Relaxed structures: Mg2TaAlB8

In Mg2TaAlB8, every Mg atom was replaced by Cd or In. Each began in the structure of Mg2TaAlB8, and the atoms and the lattice relaxed within its symmetry.

Mg2TaAlB8 (P6/mmm), relaxed in AM05 (Quantum ESPRESSO):
{"group": "P6/mmm", "cell": {"a": 3.031, "c": 13.7}, "sites": [["Al", "1b", 0, 0, 0.5], ["B", "4h", "1/3", "2/3", 0.1229], ["B", "4h", "1/3", "2/3", 0.3856], ["Mg", "2e", 0, 0, 0.2565], ["Ta", "1a", 0, 0, 0]]}

Mg2TaAlB8 (P6/mmm), relaxed in r2SCAN+SOC (our DFT code):
{"group": "P6/mmm", "cell": {"a": 3.034, "c": 13.746}, "sites": [["Al", "1b", 0, 0, 0.5], ["B", "4h", "1/3", "2/3", 0.1239], ["B", "4h", "1/3", "2/3", 0.3854], ["Mg", "2e", 0, 0, 0.2567], ["Ta", "1a", 0, 0, 0]]}

Mg2TaAlB8 (P6/mmm), relaxed in MS0 (VASP):
{"group": "P6/mmm", "cell": {"a": 3.02, "c": 13.853}, "sites": [["Al", "1b", 0, 0, 0.5], ["B", "4h", "1/3", "2/3", 0.1242], ["B", "4h", "1/3", "2/3", 0.3847], ["Mg", "2e", 0, 0, 0.2558], ["Ta", "1a", 0, 0, 0]]}

Mg2TaAlB8 (P6/mmm), relaxed in HSE06 (our DFT code):
{"group": "P6/mmm", "cell": {"a": 3.03, "c": 13.737}, "sites": [["Al", "1b", 0, 0, 0.5], ["B", "4h", "1/3", "2/3", 0.1237], ["B", "4h", "1/3", "2/3", 0.3854], ["Mg", "2e", 0, 0, 0.2563], ["Ta", "1a", 0, 0, 0]]}

Mg2TaAlB8 (P6/mmm), relaxed in rev-vdW-DF2 (CP2K):
{"group": "P6/mmm", "cell": {"a": 3.041, "c": 13.83}, "sites": [["Al", "1b", 0, 0, 0.5], ["B", "4h", "1/3", "2/3", 0.1229], ["B", "4h", "1/3", "2/3", 0.3859], ["Mg", "2e", 0, 0, 0.2564], ["Ta", "1a", 0, 0, 0]]}

Cd2TaAlB8 (P6/mmm), unstable to distortion according to a learned potential, relaxed in PBEsol (our DFT code):
{"group": "P6/mmm", "cell": {"a": 3.051, "c": 14.825}, "sites": [["Al", "1b", 0, 0, 0.5], ["B", "4h", "1/3", "2/3", 0.1114], ["B", "4h", "1/3", "2/3", 0.3964], ["Cd", "2e", 0, 0, 0.2589], ["Ta", "1a", 0, 0, 0]]}

Cd2TaAlB8 (P6/mmm), unstable to distortion according to a learned potential, relaxed in AM05 (Quantum ESPRESSO):
{"group": "P6/mmm", "cell": {"a": 3.05, "c": 14.759}, "sites": [["Al", "1b", 0, 0, 0.5], ["B", "4h", "1/3", "2/3", 0.1119], ["B", "4h", "1/3", "2/3", 0.3961], ["Cd", "2e", 0, 0, 0.2588], ["Ta", "1a", 0, 0, 0]]}

Cd2TaAlB8 (P6/mmm), unstable to distortion according to a learned potential, relaxed in r2SCAN+SOC (our DFT code):
{"group": "P6/mmm", "cell": {"a": 3.056, "c": 15.028}, "sites": [["Al", "1b", 0, 0, 0.5], ["B", "4h", "1/3", "2/3", 0.1106], ["B", "4h", "1/3", "2/3", 0.3978], ["Cd", "2e", 0, 0, 0.2591], ["Ta", "1a", 0, 0, 0]]}

Cd2TaAlB8 (P6/mmm), unstable to distortion according to a learned potential, relaxed in MS0 (VASP):
{"group": "P6/mmm", "cell": {"a": 3.028, "c": 15.703}, "sites": [["Al", "1b", 0, 0, 0.5], ["B", "4h", "1/3", "2/3", 0.1058], ["B", "4h", "1/3", "2/3", 0.4015], ["Cd", "2e", 0, 0, 0.2605], ["Ta", "1a", 0, 0, 0]]}

Cd2TaAlB8 (P6/mmm), unstable to distortion according to a learned potential, relaxed in HSE06 (our DFT code):
{"group": "P6/mmm", "cell": {"a": 3.056, "c": 14.901}, "sites": [["Al", "1b", 0, 0, 0.5], ["B", "4h", "1/3", "2/3", 0.1115], ["B", "4h", "1/3", "2/3", 0.3967], ["Cd", "2e", 0, 0, 0.2585], ["Ta", "1a", 0, 0, 0]]}

Cd2TaAlB8 (P6/mmm), unstable to distortion according to a learned potential, relaxed in rev-vdW-DF2 (CP2K):
{"group": "P6/mmm", "cell": {"a": 3.044, "c": 15.767}, "sites": [["Al", "1b", 0, 0, 0.5], ["B", "4h", "1/3", "2/3", 0.1043], ["B", "4h", "1/3", "2/3", 0.4026], ["Cd", "2e", 0, 0, 0.2601], ["Ta", "1a", 0, 0, 0]]}

In2TaAlB8 (P6/mmm), unstable to distortion according to a learned potential, relaxed in PBEsol (our DFT code):
{"group": "P6/mmm", "cell": {"a": 3.043, "c": 16.417}, "sites": [["Al", "1b", 0, 0, 0.5], ["B", "4h", "1/3", "2/3", 0.0991], ["B", "4h", "1/3", "2/3", 0.4066], ["In", "2e", 0, 0, 0.2597], ["Ta", "1a", 0, 0, 0]]}

In2TaAlB8 (P6/mmm), unstable to distortion according to a learned potential, relaxed in AM05 (Quantum ESPRESSO):
{"group": "P6/mmm", "cell": {"a": 3.042, "c": 16.342}, "sites": [["Al", "1b", 0, 0, 0.5], ["B", "4h", "1/3", "2/3", 0.0995], ["B", "4h", "1/3", "2/3", 0.4062], ["In", "2e", 0, 0, 0.2599], ["Ta", "1a", 0, 0, 0]]}

In2TaAlB8 (P6/mmm), unstable to distortion according to a learned potential, relaxed in r2SCAN+SOC (our DFT code):
{"group": "P6/mmm", "cell": {"a": 3.041, "c": 16.995}, "sites": [["Al", "1b", 0, 0, 0.5], ["B", "4h", "1/3", "2/3", 0.0963], ["B", "4h", "1/3", "2/3", 0.4099], ["In", "2e", 0, 0, 0.2607], ["Ta", "1a", 0, 0, 0]]}

In2TaAlB8 (P6/mmm), unstable to distortion according to a learned potential, relaxed in MS0 (VASP):
{"group": "P6/mmm", "cell": {"a": 3.033, "c": 16.75}, "sites": [["Al", "1b", 0, 0, 0.5], ["B", "4h", "1/3", "2/3", 0.0986], ["B", "4h", "1/3", "2/3", 0.4077], ["In", "2e", 0, 0, 0.2586], ["Ta", "1a", 0, 0, 0]]}

In2TaAlB8 (P6/mmm), unstable to distortion according to a learned potential, relaxed in HSE06 (our DFT code):
{"group": "P6/mmm", "cell": {"a": 3.049, "c": 16.695}, "sites": [["Al", "1b", 0, 0, 0.5], ["B", "4h", "1/3", "2/3", 0.0973], ["B", "4h", "1/3", "2/3", 0.4081], ["In", "2e", 0, 0, 0.2631], ["Ta", "1a", 0, 0, 0]]}

In2TaAlB8 (P6/mmm), unstable to distortion according to a learned potential, relaxed in rev-vdW-DF2 (CP2K):
{"group": "P6/mmm", "cell": {"a": 3.051, "c": 16.869}, "sites": [["Al", "1b", 0, 0, 0.5], ["B", "4h", "1/3", "2/3", 0.0971], ["B", "4h", "1/3", "2/3", 0.4085], ["In", "2e", 0, 0, 0.2581], ["Ta", "1a", 0, 0, 0]]}

Cd2TaAlB8 (P6/mmm), held on the lattice of Mg2TaAlB8, relaxed in r2SCAN (our DFT code):
{"group": "P6/mmm", "cell": {"a": 3.034, "c": 13.748}, "sites": [["Al", "1b", 0, 0, 0.5], ["B", "4h", "1/3", "2/3", 0.1173], ["B", "4h", "1/3", "2/3", 0.3942], ["Cd", "2e", 0, 0, 0.2579], ["Ta", "1a", 0, 0, 0]]}

Cd2TaAlB8 (P6/mmm), held on the lattice of Mg2TaAlB8, relaxed in PBEsol (our DFT code):
{"group": "P6/mmm", "cell": {"a": 3.031, "c": 13.701}, "sites": [["Al", "1b", 0, 0, 0.5], ["B", "4h", "1/3", "2/3", 0.1172], ["B", "4h", "1/3", "2/3", 0.3935], ["Cd", "2e", 0, 0, 0.2575], ["Ta", "1a", 0, 0, 0]]}

Cd2TaAlB8 (P6/mmm), held on the lattice of Mg2TaAlB8, relaxed in AM05 (Quantum ESPRESSO):
{"group": "P6/mmm", "cell": {"a": 3.031, "c": 13.7}, "sites": [["Al", "1b", 0, 0, 0.5], ["B", "4h", "1/3", "2/3", 0.1172], ["B", "4h", "1/3", "2/3", 0.3934], ["Cd", "2e", 0, 0, 0.2575], ["Ta", "1a", 0, 0, 0]]}

Cd2TaAlB8 (P6/mmm), held on the lattice of Mg2TaAlB8, relaxed in r2SCAN+SOC (our DFT code):
{"group": "P6/mmm", "cell": {"a": 3.034, "c": 13.746}, "sites": [["Al", "1b", 0, 0, 0.5], ["B", "4h", "1/3", "2/3", 0.1172], ["B", "4h", "1/3", "2/3", 0.3942], ["Cd", "2e", 0, 0, 0.2579], ["Ta", "1a", 0, 0, 0]]}

Cd2TaAlB8 (P6/mmm), held on the lattice of Mg2TaAlB8, relaxed in MS0 (VASP):
{"group": "P6/mmm", "cell": {"a": 3.02, "c": 13.853}, "sites": [["Al", "1b", 0, 0, 0.5], ["B", "4h", "1/3", "2/3", 0.117], ["B", "4h", "1/3", "2/3", 0.3942], ["Cd", "2e", 0, 0, 0.257], ["Ta", "1a", 0, 0, 0]]}

Cd2TaAlB8 (P6/mmm), held on the lattice of Mg2TaAlB8, relaxed in HSE06 (our DFT code):
{"group": "P6/mmm", "cell": {"a": 3.03, "c": 13.737}, "sites": [["Al", "1b", 0, 0, 0.5], ["B", "4h", "1/3", "2/3", 0.1173], ["B", "4h", "1/3", "2/3", 0.3937], ["Cd", "2e", 0, 0, 0.2571], ["Ta", "1a", 0, 0, 0]]}

Cd2TaAlB8 (P6/mmm), held on the lattice of Mg2TaAlB8, relaxed in rev-vdW-DF2 (CP2K):
{"group": "P6/mmm", "cell": {"a": 3.041, "c": 13.83}, "sites": [["Al", "1b", 0, 0, 0.5], ["B", "4h", "1/3", "2/3", 0.1163], ["B", "4h", "1/3", "2/3", 0.3943], ["Cd", "2e", 0, 0, 0.2574], ["Ta", "1a", 0, 0, 0]]}
